Relaxed crystal structures

Sc2AuGa (Fm-3m), relaxed in r2SCAN:
{"group": "Fm-3m", "cell": {"a": 6.752}, "sites": [["Sc", "8c", 0.25, 0.25, 0.25], ["Au", "4a", 0, 0, 0], ["Ga", "4b", 0.5, 0.5, 0.5]]}

ZrAuGa (P63mc), relaxed in r2SCAN:
{"group": "P6_3mc", "cell": {"a": 4.381, "c": 6.707}, "sites": [["Zr", "2a", 0, 0, 0], ["Au", "2b", "1/3", "2/3", 0.1901], ["Ga", "2b", "1/3", "2/3", 0.7786]]}

Zr3AuGa (Pmc21), relaxed in r2SCAN:
{"group": "Pmc2_1", "cell": {"a": 3.551, "b": 7.668, "c": 7.545}, "sites": [["Zr", "2a", 0, 0.7546, 0], ["Zr", "2b", 0.5, 0.9356, 0.6635], ["Zr", "2b", 0.5, 0.586, 0.3153], ["Au", "2a", 0, 0.3699, 0.1244], ["Ga", "2a", 0, 0.1236, 0.8711]]}

Zr3AuGa (Pmn21), relaxed in r2SCAN:
{"group": "Pmn2_1", "cell": {"a": 7.039, "b": 7.689, "c": 7.522}, "sites": [["Zr", "2a", 0, 0.0392, 0], ["Zr", "2a", 0, 0.4479, 0.389], ["Zr", "2a", 0, 0.6034, 0.8413], ["Zr", "2a", 0, 0.9109, 0.5354], ["Zr", "4b", 0.2704, 0.7535, 0.1857], ["Au", "4b", 0.2076, 0.369, 0.0585], ["Ga", "4b", 0.215, 0.1263, 0.3125]]}

Hf3AuGa (Pmn21), relaxed in r2SCAN:
{"group": "Pmn2_1", "cell": {"a": 6.969, "b": 7.64, "c": 7.376}, "sites": [["Hf", "2a", 0, 0.036, 0], ["Hf", "2a", 0, 0.4527, 0.3934], ["Hf", "2a", 0, 0.6039, 0.843], ["Hf", "2a", 0, 0.9127, 0.5391], ["Hf", "4b", 0.2713, 0.7536, 0.1905], ["Au", "4b", 0.2071, 0.3667, 0.0594], ["Ga", "4b", 0.214, 0.1285, 0.3169]]}

Zr2AuGa (Amm2), relaxed in r2SCAN:
{"group": "Amm2", "cell": {"a": 4.171, "b": 3.526, "c": 10.765}, "sites": [["Zr", "2a", 0, 0, 0.155], ["Zr", "2b", 0.5, 0, 0.8448], ["Ga", "2a", 0, 0, 0.4173], ["Au", "2b", 0.5, 0, 0.5715]]}

Zr3AuGa (P42nm), relaxed in r2SCAN:
{"group": "P4_2nm", "cell": {"a": 7.648, "c": 6.944}, "sites": [["Zr", "4c", 0.3539, 0.3539, 0], ["Zr", "4c", 0.2927, 0.2927, 0.5077], ["Zr", "4b", 0, 0.5, 0.2597], ["Au", "4c", 0.128, 0.128, 0.1948], ["Ga", "4c", 0.1222, 0.1222, 0.7995]]}

HfAuGa (F-43m), relaxed in PBE0:
{"group": "F-43m", "cell": {"a": 6.232}, "sites": [["Hf", "4a", 0, 0, 0], ["Ga", "4b", 0.5, 0.5, 0.5], ["Au", "4c", 0.25, 0.25, 0.25]]}
